Relaxed structures: Pa-3 MgTe2(110) on P-4m2 Ga2AsP(100) [zincblende (110)]

1 cell of MgTe2(110) on 3 of Ga2AsP(100), with [001] along [011]; the film is strained by −3.3% and −3.8% in the plane and +2.6% along its normal. The learned potential PET-MAD placed the film on the substrate, for up to three pairs of terminations. DFT then relaxed up to 6 Å on each side of the interface, with the rest of the substrate held and the rest of the film rigid, and the same atoms of each slab alone.

The strained slab of Pa-3 MgTe2(110) alone (18 Mg and 36 Te atoms), relaxed in r2SCAN+rVV10:
54
Lattice="3.9122 5.5611 0 -7.8245 5.5611 0 0 0 36" pbc="T T F"
Te -3.316 5.59 6.503
Te -0.494 3.273 7.528
Te 0.387 0.629 7.653
Mg 1.916 4.672 8.121
Mg -1.993 7.44 8.063
Te -4.28 4.133 8.657
Te -4.387 8.193 9.267
Mg -1.887 3.36 10.156
Mg -5.995 6.038 10.21
Te 1.361 6.156 10.402
Te -1.373 6.148 10.455
Te -3.483 9.534 11.507
Te 0.435 2.577 11.743
Te -3.442 3.453 12.886
Mg 1.931 4.733 12.891
Te -4.439 6.01 12.891
Mg -1.983 7.512 12.887
Te -0.478 1.304 14.018
Te -0.486 5.476 14.312
Mg -1.985 3.34 15.443
Mg -5.896 6.118 15.446
Te -5.306 8.944 15.446
Te -2.57 8.857 15.441
Te 0.431 6.763 16.573
Te -3.486 5.381 16.869
Te 0.47 0.672 17.998
Te -0.526 3.229 18.003
Mg 1.929 4.732 18
Mg -1.981 7.513 18.003
Te -4.39 4.085 19.13
Te -4.399 8.257 19.424
Mg -1.983 3.337 20.559
Mg -5.898 6.121 20.556
Te 1.342 6.077 20.553
Te -1.394 6.163 20.559
Te -3.482 9.543 21.685
Te 0.426 2.601 21.982
Te -3.442 3.453 23.11
Mg 1.931 4.733 23.116
Te -4.439 6.01 23.116
Mg -1.983 7.512 23.112
Te -0.492 1.331 24.258
Te -0.485 5.491 24.468
Te -2.592 8.892 25.515
Te -5.323 8.863 25.581
Mg -1.888 3.429 25.769
Mg -5.979 6.106 25.818
Te 0.402 6.85 26.72
Te -3.611 5.311 27.33
Mg 1.936 4.819 27.837
Mg -2.005 7.572 27.888
Te -0.423 3.287 28.317
Te 0.434 0.643 28.423
Te -4.545 3.808 29.468

The interface (18 As, 36 Ga, 18 Mg, 18 P and 36 Te atoms), relaxed in r2SCAN+rVV10:
126
Lattice="3.9122 5.5611 0 -7.8245 5.5611 0 0 0 60.48" pbc="T T F"
P -1.956 2.947 7.324
P 1.956 2.947 7.324
P -1.956 8.508 7.324
Ga -0.001 1.808 7.865
Ga -3.914 7.369 7.865
Ga -0.001 7.369 7.865
Ga -1.951 4.116 9.392
Ga 1.961 4.116 9.392
As -3.907 5.553 9.436
As 0.005 5.552 9.436
Ga -1.951 9.678 9.392
As -3.907 11.114 9.436
Ga 0.002 1.443 11.406
P -1.955 2.796 11.393
P 1.958 2.796 11.393
Ga -3.91 7.005 11.406
Ga 0.002 7.005 11.406
P -1.955 8.357 11.393
As 0 0 13.354
Ga -1.956 4.122 13.354
Ga 1.956 4.122 13.354
As -3.912 5.561 13.354
As 0 5.561 13.354
Ga -1.956 9.683 13.354
Ga 0 1.439 15.31
P -1.956 2.781 15.31
P 1.956 2.781 15.31
Ga -3.912 7 15.31
Ga 0 7 15.31
P -1.956 8.342 15.31
As 0 0 17.266
Ga -1.956 4.122 17.266
Ga 1.956 4.122 17.266
As -3.912 5.561 17.266
As 0 5.561 17.266
Ga -1.956 9.683 17.266
Ga 0 1.439 19.222
P -1.956 2.781 19.222
P 1.956 2.781 19.222
Ga -3.912 7 19.222
Ga 0 7 19.222
P -1.956 8.342 19.222
As 0 0 21.178
Ga -1.956 4.122 21.178
Ga 1.956 4.122 21.178
As -3.912 5.561 21.178
As 0 5.561 21.178
Ga -1.956 9.683 21.178
Ga 0 1.439 23.134
P -1.956 2.781 23.134
P 1.956 2.781 23.134
Ga -3.912 7 23.134
Ga 0 7 23.134
P -1.956 8.342 23.134
Ga 1.94 4.147 25.034
Ga -1.941 4.133 25.078
As -3.909 5.58 25.139
As -0.003 5.59 25.103
As 3.909 5.56 25.105
Ga -1.958 9.697 25.082
P -1.915 2.732 26.999
P 1.902 2.78 26.954
Ga 0.014 1.355 27.131
Ga -3.886 7.129 27.067
Ga -0.038 7.051 27.061
P -1.943 8.436 27.058
Ga 1.857 4.418 28.611
Ga -1.846 4.284 28.727
As -3.996 5.43 28.852
As -0.031 5.808 29.145
As -3.902 11.094 29.175
Ga -2.024 9.394 29.302
Te -5.576 8.18 30.669
Mg -0.841 7.712 31.115
Te -3.309 6.071 31.342
Te -2.168 3.47 31.352
Mg 3.218 5.054 31.696
Te 0.833 1.561 32.779
Te 0.692 5.731 32.854
Te -1.294 8.97 33.967
Mg -0.704 3.576 34.054
Mg -4.674 6.244 34.13
Te -4.02 9.097 34.148
Te 1.685 6.967 35.136
Te -2.216 5.588 35.481
Te 0.734 3.437 36.623
Mg 3.189 4.94 36.619
Te -6.094 6.442 36.617
Mg -0.721 7.722 36.623
Te -3.13 4.293 37.75
Te -3.138 8.466 38.044
Mg -0.723 3.546 39.178
Mg -4.638 6.329 39.176
Te 2.602 6.285 39.173
Te -0.134 6.372 39.178
Te -2.221 9.752 40.305
Te 1.686 2.809 40.601
Te -2.182 3.661 41.73
Mg 3.191 4.941 41.735
Te -3.179 6.218 41.735
Mg -0.723 7.721 41.732
Te 0.782 1.513 42.862
Te 0.774 5.685 43.156
Mg -0.725 3.549 44.288
Mg -4.635 6.327 44.291
Te -1.31 9.066 44.285
Te -4.046 9.152 44.291
Te 1.691 6.971 45.417
Te -2.226 5.59 45.714
Te 0.734 3.437 46.847
Mg 3.189 4.94 46.844
Te -6.094 6.442 46.842
Mg -0.721 7.722 46.847
Te -3.144 4.32 47.99
Te -3.136 8.48 48.201
Te 2.581 6.32 49.247
Te -0.151 6.291 49.313
Mg -0.807 3.534 49.55
Mg -4.54 6.418 49.501
Te -2.25 9.839 50.452
Te 1.562 2.739 51.062
Mg 3.168 5 51.62
Mg -0.716 7.808 51.57
Te -3.076 6.276 52.049
Te -2.217 3.632 52.155
Te 0.627 1.236 53.2
